Relaxed point defects in PbMg11Te12 (P3m1)

Each is one defect in a periodic cell, named by the atoms that it adds and removes. Nearby atoms may have rearranged, and its site needn't be the most stable one. Unless it was free, the lattice is the bulk crystal's, which may come from another functional.

One interstitial H atom (HMg33Pb3Te36, charge +1), loosely relaxed in r2SCAN:
73
Lattice="0 0 11.3761 13.8083 7.9722 0 0 15.9444 0" pbc="T T T"
Mg 6.922 3.995 0.001
Mg 0.005 7.953 0
Mg 6.888 11.972 0.001
Pb 4.595 7.974 0.055
Pb 9.198 15.942 0.055
Pb 13.795 7.971 0.187
Te 2.312 4.005 2.791
Te 6.892 3.978 2.818
Te 0.004 7.989 2.817
Te 9.194 7.972 2.795
Te 2.314 11.944 2.792
Te 6.92 11.952 2.818
Te 11.503 11.974 2.794
Te 4.624 15.944 2.791
Te 11.498 19.916 2.792
Te 4.611 7.975 3.202
Te 9.21 15.945 3.202
Te 0.014 15.947 3.576
Mg 0.002 5.33 3.723
Mg 9.195 5.309 3.723
Mg 4.616 13.282 3.723
Mg 2.521 1.456 3.887
Mg 4.616 5.277 3.855
Mg 2.267 9.312 3.856
Mg 6.94 9.333 3.858
Mg 11.31 9.419 3.888
Mg 0.002 13.048 3.885
Mg 9.198 13.247 3.858
Mg 6.878 17.302 3.855
Mg 11.551 17.285 3.857
H 0.047 15.951 5.229
Te 0 5.307 6.511
Te 9.21 5.318 6.511
Te 4.594 13.292 6.511
Te 2.368 1.367 6.684
Te 4.604 5.281 6.66
Te 2.275 9.314 6.661
Te 6.931 9.32 6.662
Te 11.444 9.337 6.682
Te -0.001 13.212 6.682
Te 9.204 13.257 6.662
Te 6.877 17.289 6.66
Te 11.536 17.287 6.661
Mg 0.001 2.683 7.465
Mg 2.281 6.627 7.485
Mg 6.926 6.634 7.486
Mg 11.484 6.629 7.462
Mg 4.601 10.657 7.488
Mg 2.322 14.604 7.466
Mg 6.879 14.604 7.486
Mg 11.529 14.601 7.488
Mg 9.208 18.625 7.484
Mg 0.002 10.585 7.67
Mg 9.169 10.652 7.671
Mg 4.643 18.624 7.674
Te 0.001 2.691 10.288
Te 2.123 6.507 10.275
Te 7.104 6.557 10.28
Te 11.47 6.622 10.285
Te 4.578 10.855 10.28
Te 6.695 14.528 10.276
Te 11.688 14.484 10.282
Te 2.327 14.601 10.29
Te 9.231 18.819 10.277
Te 4.619 2.667 10.466
Te 0.001 10.61 10.464
Te 9.189 10.641 10.465
Mg 2.303 3.952 11.347
Mg 9.233 7.991 11.349
Mg 11.508 11.925 11.349
Mg 2.272 11.977 11.347
Mg 4.572 15.963 11.347
Mg 11.536 19.944 11.347

One interstitial H atom (HMg33Pb3Te36, charge -1), relaxed in r2SCAN:
73
Lattice="0 0 11.3761 13.8083 7.9722 0 0 15.9444 0" pbc="T T T"
Mg 2.301 11.88 0.001
Mg 11.437 11.996 0
Mg 7.03 20.001 0.001
Mg 2.307 3.372 0.109
Pb 4.558 7.853 0.06
Pb 9.077 15.972 0.062
Mg 4.063 16.269 0.115
Pb 0.344 0.209 0.182
H 2.359 17.295 0.553
Te 0.019 7.983 2.802
Te 9.204 7.993 2.805
Te 2.293 11.937 2.833
Te 6.925 11.963 2.803
Te 11.49 11.954 2.831
Te 6.923 19.938 2.829
Te 11.526 19.913 2.803
Te 2.329 3.982 2.879
Te 4.612 15.967 2.878
Te 4.614 7.995 3.221
Te 9.232 15.933 3.222
Te 13.804 23.906 3.325
Mg 0.009 5.322 3.705
Mg 4.616 13.286 3.706
Mg 9.239 21.275 3.722
Mg 6.957 9.345 3.849
Mg 11.573 17.291 3.848
Mg 2.353 1.358 3.896
Mg 4.617 5.286 3.858
Mg 2.259 9.309 3.893
Mg 11.451 9.319 3.866
Mg 9.196 13.237 3.894
Mg 6.889 17.294 3.858
Mg 13.799 21.191 3.868
Te 4.609 13.261 6.492
Te 13.789 13.304 6.49
Te 9.241 21.277 6.517
Te 2.337 1.349 6.716
Te 4.611 5.307 6.658
Te 2.267 9.263 6.708
Te 6.932 9.327 6.658
Te 11.434 9.311 6.669
Te 9.157 13.27 6.71
Te 6.904 17.279 6.658
Te 11.547 17.282 6.657
Te 13.784 21.185 6.672
Mg 13.775 10.658 7.441
Mg 2.312 14.572 7.443
Mg 6.948 6.634 7.489
Mg 4.586 10.642 7.51
Mg 11.51 14.593 7.509
Mg 9.222 18.641 7.486
Mg 2.26 6.572 7.614
Mg 6.825 14.61 7.62
Mg 4.642 18.621 7.61
Mg 11.505 22.584 7.595
Mg 0.009 10.603 7.683
Mg 9.19 10.644 7.683
Te 13.667 10.88 10.194
Te 2.448 14.374 10.2
Te 7.148 6.609 10.278
Te 4.604 10.728 10.308
Te 11.588 14.569 10.309
Te 9.301 18.834 10.274
Te 4.8 2.774 10.369
Te 2.123 6.281 10.383
Te 11.53 6.656 10.381
Te 6.499 14.643 10.387
Te 0.017 10.547 10.478
Te 9.142 10.681 10.479
Mg 0.052 7.866 11.342
Mg 6.841 12.058 11.342
Mg 11.593 19.997 11.349
Mg 9.306 8.009 11.351

One interstitial H atom (HMg33Pb3Te36, atomic moments summing to 0.6 μB), relaxed in r2SCAN:
73
Lattice="0 0 11.3761 13.8083 7.9722 0 0 15.9444 0" pbc="T T T"
Pb 4.531 7.852 0.023
Mg 2.271 11.832 0.037
Mg 11.377 11.986 0.043
Pb 9.061 15.93 0.013
Mg 7.029 20.001 0.014
Mg 2.35 3.398 0.149
Pb 0.401 16.173 0.105
Mg 4.106 16.301 0.161
H 2.355 1.367 0.554
Te 0.019 7.977 2.804
Te 9.208 7.99 2.817
Te 2.295 11.927 2.845
Te 6.92 11.969 2.804
Te 11.478 11.965 2.848
Te 6.931 19.944 2.835
Te 11.526 19.921 2.818
Te 2.329 3.981 2.905
Te 4.613 15.97 2.909
Te 9.232 15.953 3.136
Te 0.005 0.002 3.16
Te 4.622 7.986 3.159
Mg 0.004 5.324 3.722
Mg 4.614 13.282 3.721
Mg 9.239 21.277 3.75
Mg 6.959 9.346 3.839
Mg 11.448 9.326 3.847
Mg 11.579 17.295 3.836
Mg 13.804 21.193 3.847
Mg 2.356 1.361 3.909
Mg 4.629 5.285 3.858
Mg 2.265 9.293 3.887
Mg 9.182 13.256 3.884
Mg 6.894 17.308 3.855
Te 4.603 13.258 6.513
Te 13.786 13.3 6.514
Te 6.933 9.322 6.648
Te 11.54 17.282 6.646
Te 9.242 21.275 6.551
Te 2.315 1.336 6.734
Te 4.61 5.312 6.657
Te 2.274 9.256 6.7
Te 11.462 9.3 6.655
Te 9.153 13.286 6.7
Te 6.913 17.275 6.656
Te 13.789 21.216 6.657
Mg 6.944 6.637 7.498
Mg 4.591 10.631 7.503
Mg 13.771 10.665 7.463
Mg 2.316 14.565 7.463
Mg 11.505 14.601 7.503
Mg 9.224 18.634 7.503
Mg 2.263 6.569 7.61
Mg 0.012 10.611 7.643
Mg 9.198 10.645 7.643
Mg 6.819 14.615 7.608
Mg 4.641 18.62 7.585
Mg 11.505 22.583 7.614
Te 7.141 6.619 10.297
Te 4.583 10.738 10.31
Te 13.674 10.926 10.256
Te 2.514 14.358 10.257
Te 11.593 14.539 10.316
Te 9.304 18.798 10.309
Te 4.802 2.777 10.353
Te 2.102 6.246 10.385
Te 6.448 14.645 10.389
Te 11.543 22.606 10.41
Te 0.003 10.541 10.45
Te 9.126 10.675 10.45
Mg 0.047 7.867 11.353
Mg 9.304 8.017 11.37
Mg 6.83 12.045 11.353
Mg 11.598 19.989 11.371
